Relaxed structures: amorphous SiO2/HfO2 with an oxide layer of 50% Ca and 50% Li

Each slab has the added oxide between SiO2 below and HfO2 above. Learned potentials melted, quenched and relaxed it. DFT then relaxed only its middle, for up to 12 steps.

A slab (Ca4Hf24Li4O102Si24), relaxed in r2SCAN:
158
Lattice="10.5 0 0 0 10.5 0 0 0 28" pbc="T T F"
O 1.71 0.561 5.252
O 2.025 3.406 5.379
O 2.77 6.049 5.642
O 9.518 6.581 5.632
O 8.828 3.955 5.691
O 10.242 9.147 5.726
O 4.935 7.755 5.755
O 2.35 8.626 5.76
Si 1.447 2 5.973
O 10.325 1.927 6.096
Si 1.227 9.735 6.095
O 7.623 1.511 6.2
Si 3.375 7.465 6.21
O 7.717 8.217 6.306
Si 2.111 4.739 6.356
Si 9.323 7.994 6.414
Si 8.882 2.516 6.468
Si 9.522 5.212 6.474
Si 6.15 8.318 6.726
O 5.924 9.937 6.819
O 0.576 4.932 6.854
Si 6.875 0.625 7.367
O 2.175 1.933 7.43
O 3.033 4.495 7.651
O 1.116 10.161 7.685
O 8.635 5.38 7.842
O 3.365 7.484 7.836
O 9.944 7.774 7.92
O 8.842 2.826 8.065
O 5.944 7.46 8.106
O 8.086 10.448 8.212
O 5.98 1.523 8.359
Si 1.67 0.915 8.582
Si 8.258 4.146 8.817
Si 4.543 7.228 8.925
O 6.67 3.954 9.04
Si 3.359 4.479 9.221
O 2.854 0.278 9.51
O 0.75 1.825 9.539
Si 5.785 2.657 9.498
Si 10.18 7.874 9.543
O 4.228 3.138 9.564
O 4.319 5.789 9.613
Si 8.435 10.399 9.829
O 1.145 7.377 9.87
Li 0.39 5.36 9.955
O 9.655 9.356 9.997
O 9.342 3.976 10.057
O 4.205 8.354 10.08
O 2.081 4.529 10.158
O 8.886 1.354 10.372
O 9.244 6.801 10.435
Si 10.027 2.473 10.468
Si 3.568 9.783 10.6
O 7.115 10.1 10.712
O 6.245 2.119 10.923
O 4.665 0.177 11.326
Ca 2.521 6.552 11.411
Ca 2.41 2.575 11.58
Si 6.221 0.63 11.669
O 2.454 9.423 11.719
O 0.187 2.772 11.86
Si 9.325 6.516 12.066
O 0.393 6.173 12.473
O 3.576 4.187 12.554
O 8.34 5.392 12.61
Li 9.625 3.946 12.852
O 8.894 7.894 12.874
O 6.535 0.73 13.185
Si 2.018 9.951 13.224
O 0.466 9.52 13.3
O 2.043 1.051 13.455
O 2.826 6.811 13.635
Si 9.793 8.674 13.99
Si 4.013 3.949 14.053
Ca 6.99 6.372 14.205
O 3.043 9.238 14.246
O 5.279 7.736 14.311
O 0.152 4.207 14.387
Hf 1.176 5.944 14.462
Li 5.587 1.262 14.616
O 4.039 2.401 14.564
Si 3.736 7.807 14.578
O 5.301 4.741 14.701
O 8.752 9.571 14.819
O 10.494 7.591 14.973
O 2.827 4.514 15.123
Hf 2.157 1.932 15.375
O 2.542 0.235 16.148
O 8.509 5.561 16.054
O 3.367 7.197 16.143
O 0.225 2.196 16.238
Hf 10.064 4.164 16.26
O 0.719 5.714 16.423
O 6.497 1.099 16.491
Hf 4.368 5.327 16.477
Hf 8.048 10.3 16.462
O 6.028 6.505 16.824
O 2.905 2.44 17.284
Ca 9.933 7.304 17.374
O 7.532 8.743 17.436
O 9.702 0.028 17.459
O 8.397 3.328 17.519
O 5.635 3.936 17.58
Hf 7.343 5.108 17.551
O 2.947 5.144 17.835
Hf 2.905 0.143 18.029
Hf 9.85 1.901 18.245
Hf 6.233 2.077 18.184
O 1.65 9.052 18.162
O 4.343 9.06 18.164
O 0.387 3.741 18.251
Hf 2.716 7.36 18.327
Hf 5.981 7.937 18.4
Hf 2.255 3.559 18.692
O 1.188 1.182 18.922
O 4.601 1.182 18.878
O 7.939 1.217 18.892
O 7.907 6.421 18.852
O 4.584 6.557 18.944
O 1.047 6.559 18.952
Li 0.036 9.637 18.97
O 2.791 2.52 20.516
O 6.291 2.527 20.521
O 9.785 2.524 20.51
O 2.799 7.769 20.511
O 6.306 7.775 20.515
O 9.79 7.77 20.506
O 2.796 5.241 20.712
O 6.295 5.248 20.718
O 9.795 5.242 20.708
O 2.798 10.493 20.703
O 6.296 10.497 20.71
O 9.792 10.496 20.7
Hf 1.044 1.109 20.989
Hf 4.546 1.112 21.002
Hf 8.044 1.116 20.995
Hf 1.045 6.355 20.993
Hf 4.546 6.359 21
Hf 8.048 6.363 20.997
Hf 2.792 3.77 22.104
Hf 6.293 3.777 22.108
Hf 9.791 3.771 22.099
Hf 2.797 9.022 22.094
Hf 6.301 9.025 22.1
Hf 9.796 9.024 22.09
O 1.036 2.474 22.465
O 4.539 2.478 22.477
O 8.044 2.482 22.473
O 1.043 4.918 22.527
O 4.54 4.921 22.532
O 8.045 4.925 22.528
O 1.045 7.727 22.459
O 4.551 7.728 22.47
O 8.056 7.731 22.472
O 1.047 10.169 22.514
O 4.546 10.169 22.524
O 8.049 10.175 22.522

A slab (Ca4Hf24Li4O102Si24), relaxed in r2SCAN:
158
Lattice="10.5 0 0 0 10.5 0 0 0 28" pbc="T T F"
O 8.546 9.016 5.121
O 9.991 1.163 5.318
O 8.214 6.169 5.351
O 1.482 3.083 5.746
O 9.409 3.753 5.764
O 6.736 4.058 5.947
Si 7.879 7.685 5.885
Si 9.007 10.452 5.873
O 2.165 5.665 6.03
O 6.249 7.796 6.04
O 7.59 0.715 6.089
Si 10.462 2.546 6.107
Si 8.198 4.75 6.194
O 3.49 7.952 6.333
O 4.088 3.887 6.367
Si 2.477 4.132 6.514
O 5.176 10.099 6.556
Si 4.969 8.501 6.778
Si 2.273 7.023 6.928
Si 5.566 3.624 6.995
O 0.841 7.789 6.977
Si 6.334 0.602 7.108
O 9.816 9.944 7.198
O 5.664 2.043 7.308
O 8.616 7.689 7.322
O 10.492 2.224 7.69
Si 10.016 8.405 7.698
O 8.33 4.993 7.81
O 2.137 4.033 8.099
O 5.89 4.426 8.394
O 4.992 8.235 8.367
O 6.987 0.029 8.473
O 2.608 6.528 8.453
Si 0.173 1.552 9.139
Si 7.31 4.896 9.074
Si 1.743 5.284 9.098
O 10.291 8.412 9.244
O 1.373 0.471 9.269
O 0.161 5.736 9.266
O 9.263 0.881 9.502
Si 7.849 0.219 9.847
O 7.677 3.55 9.918
Si 4.455 8.29 9.932
O 2.898 8.946 10.024
O 7.988 6.038 10.059
O 0.442 2.701 10.239
Si 9.591 5.935 10.522
O 2.054 4.72 10.63
O 4.632 6.835 10.588
O 5.436 9.361 10.645
Si 1.938 10.137 10.586
Si 9.833 8.748 10.735
O 8.302 9.347 10.665
O 7.156 1.197 10.942
Si 6.959 2.821 11.171
O 5.384 3 11.273
Si 0.819 3.785 11.343
Li 6.644 8.098 11.336
O 9.743 7.285 11.433
O 0.537 9.607 11.357
O 10.018 4.753 11.536
Ca 4.855 0.705 11.609
O 2.643 0.572 11.662
Ca 4.222 4.903 11.679
O 7.73 3.339 12.524
O 1.297 3.198 12.737
O 6.212 5.455 12.885
Li 1.814 1.195 13.222
O 6.268 8.064 13.236
O 4.001 6.793 13.483
Si 7.324 4.446 13.631
O 5.597 0.195 13.672
O 3.972 3.825 13.829
Si 5.606 6.681 13.789
O 1.599 5.856 14.191
O 8.335 5.464 14.325
Si 6.276 9.383 14.269
Hf 2.235 3.774 14.504
Si 2.736 6.968 14.509
O 2.11 8.462 14.716
O 7.797 9.482 14.808
O 6.766 3.74 14.965
O 2.254 1.856 15.127
Ca 5.284 2.018 15.067
Ca 10.047 6.679 15.072
O 5.911 6.349 15.331
O 5.472 8.836 15.599
O 3.35 6.645 15.997
Hf 7.493 5.219 16.363
O 2.095 4.189 16.556
O 9.536 4.927 16.672
Hf 2.294 9.043 16.709
O 8.366 7.321 16.801
Hf 7.638 9.454 16.819
O 3.637 0.097 16.864
O 9.119 0.205 16.878
O 6.422 0.581 16.874
O 4.386 2.861 16.968
Hf 5.061 7.448 17
O 0.818 7.469 17.107
Hf 2.471 1.889 17.195
O 7.164 3.723 17.602
O 1.278 10.438 17.591
Hf 2.233 5.813 17.683
Li 7.395 1.912 17.814
O 5.968 5.926 17.852
O 0.641 2.335 18.021
O 3.327 8.012 18.072
O 6.014 8.864 18.24
Hf 5.074 0.395 18.388
Hf 9.827 3.85 18.412
Hf 9.707 7.05 18.386
Hf 10.086 0.488 18.487
Hf 5.313 3.749 18.467
O 0.635 5.42 18.781
O 3.609 5.138 18.897
O 9.031 8.958 18.871
O 3.397 1.667 19.003
O 8.849 2.028 18.99
O 8.587 5.494 19.033
O 6.01 1.954 19.06
Li 6.255 7.177 19.346
O 4.758 0.143 20.598
O 10.01 0.145 20.607
O 4.756 3.647 20.6
O 10.007 3.648 20.607
O 4.758 7.145 20.599
O 10.009 7.144 20.606
O 2.23 0.15 20.798
O 7.482 0.152 20.798
O 2.228 3.65 20.795
O 7.481 3.651 20.798
O 2.231 7.149 20.797
O 7.483 7.151 20.8
Hf 3.344 1.901 21.083
Hf 8.596 1.901 21.09
Hf 3.345 5.399 21.083
Hf 8.597 5.4 21.092
Hf 3.346 8.899 21.084
Hf 8.598 8.901 21.091
Hf 0.762 0.149 22.19
Hf 6.009 0.149 22.184
Hf 0.762 3.649 22.189
Hf 6.009 3.649 22.184
Hf 0.761 7.149 22.189
Hf 6.009 7.149 22.185
O 1.907 1.9 22.611
O 4.714 1.898 22.554
O 7.155 1.9 22.611
O 9.966 1.901 22.563
O 1.909 5.398 22.61
O 4.716 5.401 22.555
O 7.156 5.399 22.612
O 9.967 5.401 22.565
O 1.908 8.901 22.61
O 4.716 8.897 22.556
O 7.156 8.902 22.611
O 9.968 8.897 22.564

A slab (Ca4Hf24Li4O102Si24), relaxed in r2SCAN:
158
Lattice="10.5 0 0 0 10.5 0 0 0 28" pbc="T T F"
O 1.194 2.421 5.162
O 9.444 0.815 5.521
O 1.853 4.984 5.544
O 3.773 2.955 5.587
O 1.628 7.661 5.639
O 5.391 8.342 5.795
O 7.312 9.922 5.82
O 5.031 0.62 5.935
Si 2.246 3.444 5.879
O 3.962 6.274 5.865
O 1.341 10.381 5.94
Si 0.433 1.247 5.983
O 9.752 8.802 6.11
Si 2.404 6.354 6.234
O 6.418 5.698 6.366
Si 0.856 8.887 6.378
Si 5.823 9.786 6.409
Si 8.786 10.09 6.373
Si 4.861 2.137 6.494
O 6.269 3.005 6.506
Si 5.295 6.881 6.509
Si 6.443 4.4 7.358
O 0.125 1.775 7.487
O 2.088 3.343 7.478
O 2.34 6.485 7.863
O 4.353 1.982 8.045
O 1.108 8.76 7.975
O 5.719 9.681 8.038
O 8.699 10.322 7.988
O 5.27 7.155 8.111
O 5.158 4.375 8.354
O 7.704 4.504 8.389
Si 0.986 2.712 8.467
Si 1.553 7.498 8.877
Si 5.941 8.342 8.966
O 0.121 3.906 9.114
Si 4.729 3.064 9.211
O 7.531 8.288 9.292
Si 8.948 4.101 9.475
Si 8.373 9.718 9.456
O 1.547 1.879 9.739
O 2.742 8.442 9.673
O 8.577 2.56 9.933
O 7.307 0.248 10.116
O 5.938 2.491 10.093
O 0.749 6.964 10.147
O 3.534 3.418 10.222
O 5.24 8.072 10.404
O 9.622 9.408 10.356
Ca 1.144 10.196 10.508
Si 7.308 1.795 10.576
O 8.932 5.164 10.623
Si 2.332 2.674 11.027
Si 3.733 8.189 10.966
O 2.837 1.288 11.732
O 2.95 6.97 11.749
Ca 8.663 7.083 11.672
Si 1.28 7.234 11.754
O 1.459 3.588 11.935
O 3.854 9.484 11.889
Li 10.211 4.507 12.082
O 7.383 1.802 12.175
O 1.169 8.766 12.206
O 0.329 6.294 12.608
Si 3.605 0.296 12.796
O 4.985 0.989 13.27
O 8.362 5.488 13.34
Si 6.54 1.572 13.53
Li 1.906 4.398 13.64
O 9.06 8.481 13.758
Li 2.563 8.394 13.911
O 5.842 8.383 14.008
O 2.606 10.476 13.989
O 6.157 3.023 14.145
O 10.423 1.752 14.347
Ca 0.297 9.911 14.39
O 7.226 0.45 14.465
Li 1.826 1.82 14.457
O 0.22 4.471 14.591
Hf 7.084 4.83 14.703
Hf 9.849 6.407 14.659
O 5.361 5.899 14.857
Hf 7.544 8.98 14.922
O 2.89 3.539 14.986
O 0.973 7.609 15.001
Si 10.006 3.081 15.151
Si 5.132 7.461 15.153
O 7.852 6.859 15.3
O 8.476 3.498 15.39
O 3.552 7.731 15.365
Ca 4.53 2.062 15.572
O 2.225 1.415 16.234
O 5.931 8.155 16.498
O 0.172 2.878 16.684
O 9.718 6.108 16.727
Hf 2.048 7.523 16.748
Hf 2.153 3.59 16.77
O 8.523 8.888 16.818
O 7.015 5.102 16.906
O 0.905 9.327 16.939
O 6.563 2.457 17.041
O 1.815 5.586 17.135
Hf 7.712 7.022 17.386
Hf 2.442 0.073 17.54
O 4.462 0.433 17.453
O 3.771 3.024 17.729
Si 7.296 3.746 17.736
O 3.385 8.661 17.912
O 8.797 3.716 18.366
Hf 5.281 9.13 18.438
Hf 9.925 9.097 18.427
O 9.236 0.452 18.496
Hf 0.074 5.697 18.49
Hf 5.278 2.038 18.573
Hf 10.122 2.179 18.59
O 1.071 7.451 18.796
O 9.059 7.271 18.862
O 6.422 7.571 18.922
O 1.305 0.706 18.982
O 0.989 3.851 18.952
O 6.306 0.296 19.054
O 6.334 3.783 19.053
O 5.14 2.167 20.637
O 10.39 2.169 20.636
O 5.138 5.67 20.636
O 10.388 5.671 20.634
O 5.138 9.168 20.635
O 10.389 9.171 20.634
O 2.418 2.162 20.832
O 7.667 2.163 20.832
O 2.417 5.66 20.831
O 7.668 5.661 20.834
O 2.417 9.162 20.831
O 7.667 9.162 20.831
Hf 1.304 0.412 21.12
Hf 6.554 0.411 21.119
Hf 1.304 3.912 21.12
Hf 6.554 3.913 21.121
Hf 1.305 7.412 21.118
Hf 6.554 7.412 21.12
Hf 3.89 2.161 22.222
Hf 9.141 2.162 22.221
Hf 3.889 5.661 22.221
Hf 9.141 5.662 22.22
Hf 3.89 9.16 22.22
Hf 9.14 9.162 22.22
O 2.745 0.411 22.646
O 5.186 0.413 22.592
O 7.995 0.412 22.644
O 10.436 0.417 22.593
O 2.744 3.91 22.646
O 5.185 3.916 22.593
O 7.995 3.912 22.648
O 10.436 3.917 22.59
O 2.745 7.41 22.644
O 5.185 7.416 22.593
O 7.996 7.412 22.645
O 10.436 7.417 22.59

A slab (Ca4Hf24Li4O102Si24), relaxed in r2SCAN:
158
Lattice="10.5 0 0 0 10.5 0 0 0 28" pbc="T T F"
O 4.05 3.231 5.261
O 6.595 4.036 5.334
O 1.349 4.02 5.514
O 7.47 6.649 5.524
O 6.12 1.372 5.671
O 3.249 5.728 5.744
O 5.039 7.69 5.679
Si 5.555 2.891 5.846
O 9.084 4.483 5.932
O 6.96 9.418 5.881
Si 2.902 4.169 5.994
Si 7.578 5.099 6.098
Si 6.583 7.89 6.16
O 8.576 0.774 6.352
Si 0.034 3.964 6.498
Si 3.808 7.034 6.508
Si 7.029 0.372 6.607
O 2.605 8.134 6.618
O 0.534 10.145 6.85
O 0.008 2.388 6.886
Si 9.966 0.881 7.162
O 5.448 2.96 7.452
Si 1.488 8.949 7.504
O 2.979 3.756 7.585
O 6.995 5.216 7.633
O 0.316 5.029 7.69
O 6.71 7.757 7.785
O 4.504 6.445 7.882
O 0.514 7.755 8.06
O 6.599 0.377 8.231
Si 4.164 3.02 8.409
Si 6.077 6.374 8.352
O 2.411 9.719 8.589
O 9.461 0.794 8.692
Si 0.559 6.25 8.7
O 3.743 1.508 8.818
O 2.156 6.119 9.164
Si 3.313 0.145 9.58
O 4.107 4.066 9.64
Si 6.137 0.15 9.758
O 4.74 9.793 9.818
O 6.22 6.342 9.943
O 10.232 5.628 9.991
Si 9.396 1.657 10.069
O 7.997 2.444 10.148
O 0.004 2.835 10.19
Si 2.989 5.147 10.165
O 7.28 9.812 10.514
O 5.762 1.472 10.68
Si 0.257 4.315 10.859
O 2.776 0.54 11.005
O 1.874 4.349 11.016
O 9.554 0.491 11.243
O 6.107 4.063 11.154
Si 5.622 5.586 11.246
O 3.981 5.968 11.19
Si 6.823 2.62 11.28
O 9.171 8.285 11.353
Si 8.484 9.749 11.596
Li 4.633 8.948 11.817
O 1.052 6.974 12.047
Li 4.191 1.058 12.294
O 10.094 4.299 12.333
Si 10.188 7.679 12.507
Ca 1.302 10.404 12.473
O 6.116 6.222 12.633
O 7.281 2.361 12.743
O 3.014 8.707 12.684
O 7.875 9.997 13.063
Hf 2.627 6.811 13.435
O 10.397 8.983 13.412
O 5.219 10.169 13.381
O 9.446 6.55 13.5
Si 10.236 5.114 13.742
O 3.897 5.193 13.846
Si 5.305 6.023 14.085
O 2.496 0.538 14.216
O 1.268 5.395 14.237
Si 6.662 10.16 14.157
O 4.607 7.476 14.342
Hf 3.558 9.43 14.529
Ca 7.572 3.345 14.676
O 9.751 4.239 14.997
O 2.082 7.993 14.965
O 6.744 0.98 15.11
O 6.143 5.132 15.115
O 6.819 8.852 15.111
Ca 9.346 8.385 15.276
Li 4.197 4.422 15.711
Ca 1.577 1.097 16.338
Hf 1.092 4.915 16.337
O 0.154 6.752 16.541
O 2.418 3.313 16.567
O 0.376 9.7 16.6
O 3.154 9.741 16.59
O 8.129 6.75 16.708
O 2.619 6.21 16.833
O 7.722 2.867 16.88
O 8.266 9.973 16.893
Li 6.67 5.064 17.145
Hf 1.591 8.148 17.055
Hf 6.873 8.251 17.113
Hf 6.816 1.056 17.159
O 5.341 7.145 17.461
O 4.901 1.589 17.598
O 4.858 4.486 17.714
O 10.373 4.54 17.867
O 5.855 9.834 17.939
O 10.358 1.468 17.955
Hf 3.58 3.042 18.275
Hf 9.323 6.494 18.282
Hf 9.635 10.069 18.319
Hf 9.076 3.029 18.363
Hf 3.911 6.205 18.36
Hf 3.975 10.159 18.368
O 0.112 8.198 18.602
O 2.927 8.251 18.732
O 2.667 1.179 18.792
O 8.02 4.822 18.849
O 8.001 8.163 18.85
O 7.949 1.206 18.877
O 2.585 4.685 18.949
O 3.911 2.971 20.487
O 9.16 2.973 20.482
O 3.908 6.47 20.48
O 9.158 6.471 20.475
O 3.913 9.975 20.486
O 9.162 9.976 20.479
O 1.38 2.972 20.681
O 6.63 2.97 20.679
O 1.377 6.473 20.67
O 6.628 6.471 20.669
O 1.383 9.975 20.68
O 6.63 9.971 20.677
Hf 2.497 1.224 20.971
Hf 7.746 1.221 20.964
Hf 2.494 4.724 20.964
Hf 7.744 4.722 20.958
Hf 2.494 8.221 20.962
Hf 7.744 8.221 20.956
Hf 5.158 2.97 22.072
Hf 10.405 2.972 22.07
Hf 5.157 6.469 22.064
Hf 10.405 6.472 22.062
Hf 5.159 9.969 22.071
Hf 10.408 9.971 22.067
O 9.109 1.224 22.441
O 3.859 4.725 22.442
O 9.107 4.727 22.437
O 3.86 8.22 22.437
O 9.109 8.223 22.432
O 1.051 1.222 22.494
O 3.86 1.224 22.45
O 6.303 1.218 22.49
O 1.05 4.725 22.488
O 6.302 4.723 22.486
O 1.052 8.219 22.486
O 6.304 8.217 22.486

A slab (Ca4Hf24Li4O102Si24), relaxed in r2SCAN:
158
Lattice="10.5 0 0 0 10.5 0 0 0 28" pbc="T T F"
O 5.556 5.339 5.286
O 2.915 6.08 5.313
O 3.831 10.454 5.326
O 4.749 7.971 5.407
O 6.627 9.704 5.43
O 1.243 9.675 5.561
O 7.293 3.114 5.839
Si 4.431 6.442 5.792
O 9.223 9.119 5.829
O 1.045 4.351 5.947
O 0.517 7.113 5.945
Si 5.069 9.499 5.866
Si 2.395 0.167 6.124
O 1.891 1.73 6.179
O 9.864 2.401 6.25
Si 1.555 5.878 6.203
Si 6.113 4.17 6.285
Si 0.204 8.68 6.337
Si 7.862 9.688 6.507
Si 0.844 2.901 6.683
Si 8.362 2.306 6.816
O 4.822 3.277 6.757
O 8.015 0.734 6.995
O 4.457 6.346 7.406
O 5.171 9.845 7.465
O 6.718 4.893 7.624
O 2.683 10.059 7.611
O 7.599 8.615 7.722
O 1.917 5.953 7.784
O 0.293 8.938 7.944
Si 4.509 2.993 8.337
O 8.348 3.036 8.287
O 0.941 3.118 8.297
Si 4.021 10.445 8.446
O 3.85 1.557 8.536
Si 3.371 5.82 8.469
Si 7.117 3.914 8.867
O 3.652 4.265 8.886
O 5.886 2.922 9.187
Si 7.649 8.429 9.319
Si 10.342 9.293 9.426
O 9.572 0.235 9.541
O 3.535 6.829 9.708
O 6.833 7.112 9.742
O 9.181 8.224 9.837
Si 0.886 2.796 9.93
O 4.131 9.763 9.867
O 6.953 9.69 10.056
O 7.432 4.652 10.29
O 1.475 1.382 10.437
O 1.114 9.3 10.403
O 9.82 2.715 10.488
O 1.41 4.15 10.695
Si 9.431 1.2 10.847
Si 6.902 6.054 10.952
Si 4.034 6.767 11.222
O 7.86 1.264 11.356
O 5.352 5.882 11.437
Si 4.126 9.838 11.463
Si 7.027 10.335 11.536
Si 1.315 10.389 11.647
O 4.1 8.246 11.914
O 5.455 0.124 11.994
O 2.913 0.197 12.042
O 2.805 6.01 11.99
O 10.296 0.518 12.082
Si 2.134 4.405 12.126
O 7.749 6.513 12.205
Li 7.399 3.008 12.271
O 3.248 3.29 12.28
O 7.626 9.455 12.683
O 1.23 9.155 12.889
O 10.069 7.012 13.311
Hf 1.527 7.198 13.27
O 1.249 4.834 13.402
O 6.13 2.71 13.56
Si 8.589 6.375 13.613
Hf 4.263 2.367 13.754
Ca 9.539 9.378 13.883
O 8.572 4.827 14.012
Ca 6.287 10.06 14.544
O 4.163 0.66 14.792
Li 10.287 4.593 14.81
O 8.132 7.44 14.782
O 2.434 6.998 14.882
O 3.631 3.678 15.019
Li 2.375 5.076 14.976
O 8.281 0.176 15.137
Ca 6.996 3.833 15.373
O 10.404 5.855 16.433
O 0.139 1.956 16.461
O 5.32 9.327 16.521
O 9.99 9.072 16.623
O 5.361 2.262 16.689
O 4.991 5.46 16.709
Hf 8.897 7.152 16.711
Ca 3.726 7.532 16.746
Hf 3.961 0.438 16.828
Hf 9.082 0.699 16.816
O 7.765 5.472 16.792
O 8.04 2.438 16.875
Hf 3.917 3.737 17.061
O 2.462 9.699 17.137
O 2.041 4.326 17.436
O 2.863 1.946 17.611
Li 8.749 4.028 17.658
O 7.451 7.624 18.03
Hf 0.984 2.351 18.149
O 2.034 7.312 18.141
O 7.58 0.259 18.201
Hf 0.843 5.734 18.223
Hf 6.321 5.694 18.248
Hf 0.866 9.015 18.159
Hf 6.583 2.198 18.328
Hf 6.238 9.17 18.336
O 10.497 0.462 18.624
O 4.969 0.402 18.684
O 10.29 3.929 18.739
O 10.033 7.365 18.67
O 5.011 7.468 18.736
O 4.852 3.91 18.8
O 7.315 3.978 18.784
O 0.863 2.174 20.382
O 6.113 2.174 20.38
O 0.864 5.674 20.384
O 6.114 5.676 20.382
O 0.867 9.169 20.387
O 6.115 9.172 20.383
O 3.586 2.182 20.576
O 8.836 2.173 20.574
O 3.585 5.685 20.578
O 8.837 5.677 20.578
O 3.586 9.179 20.577
O 8.838 9.174 20.577
Hf 4.702 0.43 20.863
Hf 9.952 0.424 20.865
Hf 4.701 3.933 20.864
Hf 9.951 3.925 20.864
Hf 4.704 7.431 20.866
Hf 9.955 7.425 20.869
Hf 2.116 2.18 21.966
Hf 7.364 2.173 21.964
Hf 2.116 5.681 21.97
Hf 7.366 5.675 21.967
Hf 2.119 9.178 21.971
Hf 7.367 9.174 21.967
O 0.821 0.43 22.339
O 6.069 0.428 22.338
O 0.82 3.93 22.34
O 6.07 3.929 22.338
O 0.825 7.425 22.345
O 6.074 7.426 22.34
O 3.262 0.432 22.388
O 8.511 0.424 22.389
O 3.262 3.932 22.39
O 8.511 3.922 22.388
O 3.268 7.433 22.397
O 8.516 7.426 22.395

A slab (Ca4Hf24Li4O102Si24), relaxed in r2SCAN:
158
Lattice="10.5 0 0 0 10.5 0 0 0 28" pbc="T T F"
O 7.792 6.409 5.301
O 9.318 0.576 5.414
O 5.131 6.697 5.409
O 0.735 9.336 5.438
O 4.4 3.028 5.491
O 6.5 4.325 5.454
O 9.634 3.344 5.585
O 7.236 1.981 5.74
O 1.735 3.892 5.676
O 2.828 7.731 5.698
O 10.344 5.91 5.792
Si 6.416 5.857 5.875
Si 8.843 1.992 6.075
Si 5.953 2.95 6.056
O 9.013 8.357 6.054
Si 0.259 4.372 6.195
Si 9.833 9.723 6.151
Si 9.035 6.769 6.256
Si 2.049 9.017 6.296
Si 3.193 3.701 6.404
O 2.794 10.474 6.403
Si 3.943 6.858 6.511
O 3.531 5.275 6.885
O 3.059 2.506 7.526
O 6.294 5.914 7.505
O 9.304 1.963 7.644
O 5.747 2.725 7.645
O 4.352 7.884 7.748
Si 2.815 0.906 7.756
O 0.318 4.396 7.823
O 8.743 6.346 7.829
O 1.593 8.544 7.779
O 9.842 10.011 7.751
O 1.346 0.961 8.447
Si 10.226 0.905 8.478
O 3.918 0.04 8.641
Si 7.461 5.685 8.607
O 7.516 4.09 8.924
O 1.452 6.48 9.035
Si 4.13 8.926 9.015
Si 6.315 3.006 9.135
Si 0.94 4.96 9.246
Si 1.438 8.048 9.325
O 2.403 4.169 9.37
O 7.064 1.764 9.865
O 4.376 5.946 9.889
O 7.048 6.481 9.948
O 9.656 0.823 9.961
O 5.008 3.471 9.994
O 2.871 8.549 9.975
O 5.387 8.474 9.97
Si 3.731 4.481 10.193
Li 9.19 9.188 10.21
Si 5.554 6.919 10.441
O 0.37 8.607 10.357
O 0.068 4.919 10.557
Si 8.302 1.248 10.768
O 7.93 10.24 11.331
O 2.775 1.8 11.767
O 8.852 2.347 11.806
O 3.186 4.416 11.767
O 5.5 6.646 12.035
O 5.462 10.497 12.081
Ca 1.556 9.753 12.346
Si 2.355 3.156 12.511
Ca 0.374 5.78 12.649
Si 6.909 10.079 12.646
O 0.73 3.335 12.711
O 5.846 2.702 12.93
Hf 4.369 1.286 13.049
Si 9.996 2.232 12.98
O 0.078 0.766 13.239
O 6.679 8.575 13.2
Si 5.414 7.574 13.417
Ca 5.046 4.649 13.487
O 0.912 7.914 13.586
O 3.868 7.916 13.645
O 7.613 0.482 13.757
O 2.985 0.074 13.94
O 3.134 3.112 13.953
O 2 5.47 14.32
O 9.216 2.58 14.358
Hf 6.96 2.288 14.616
O 5.791 6.51 14.556
O 9.336 6.62 14.567
Si 10.351 7.893 14.844
O 5.166 1.16 14.921
O 6.872 4.229 15.017
O 9.638 9.312 15.095
Hf 2.666 7.212 15.22
Hf 9.793 0.733 15.429
Hf 7.576 6.137 15.566
Hf 2.416 4.091 15.819
Hf 3.279 0.476 15.865
O 1.241 1.082 15.926
O 0.876 7.654 16.101
O 7.856 1.418 16.248
O 7.303 8.03 16.183
O 3.473 8.875 16.294
Li 6.747 9.966 16.278
O 3.602 2.555 16.528
O 3.226 5.772 16.565
O 0.83 3.583 16.782
O 4.938 0.279 17.38
O 9.914 0.521 17.535
O 7.787 5.847 17.467
Hf 0.809 2.016 18.03
O 2.581 0.325 18.076
Hf 7.626 7.867 18.148
Ca 0.697 9.018 18.072
O 7.462 9.925 18.08
Hf 4.075 9.114 18.249
Hf 7.935 1.257 18.294
Hf 4.227 1.895 18.352
Li 3.345 6.165 18.643
O 6.133 2.451 18.733
O 9.446 2.688 18.792
Li 8.228 4.653 18.822
O 2.581 7.975 18.802
O 5.673 8.004 18.772
O 9.444 8.017 18.829
O 2.489 2.833 18.884
O 0.716 6.569 20.45
O 4.217 6.57 20.45
O 0.716 1.318 20.458
O 4.213 1.319 20.458
O 7.714 1.319 20.459
O 7.718 6.57 20.451
O 0.716 3.845 20.648
O 4.213 3.844 20.645
O 7.715 3.846 20.647
O 0.716 9.096 20.647
O 4.221 9.098 20.646
O 7.719 9.099 20.644
Hf 2.464 2.727 20.94
Hf 5.963 2.73 20.937
Hf 9.464 2.73 20.939
Hf 2.468 7.982 20.93
Hf 5.969 7.982 20.931
Hf 9.466 7.981 20.933
Hf 0.717 0.065 22.041
Hf 4.218 0.065 22.04
Hf 7.718 0.066 22.041
Hf 0.717 5.317 22.035
Hf 4.215 5.318 22.033
Hf 7.716 5.318 22.035
O 2.464 1.358 22.416
O 5.961 1.362 22.413
O 9.468 1.36 22.413
O 2.465 6.61 22.403
O 5.966 6.613 22.405
O 9.469 6.611 22.407
O 2.466 4.168 22.465
O 5.964 4.172 22.459
O 9.465 4.17 22.462
O 2.469 9.416 22.46
O 5.971 9.418 22.462
O 9.464 9.417 22.465
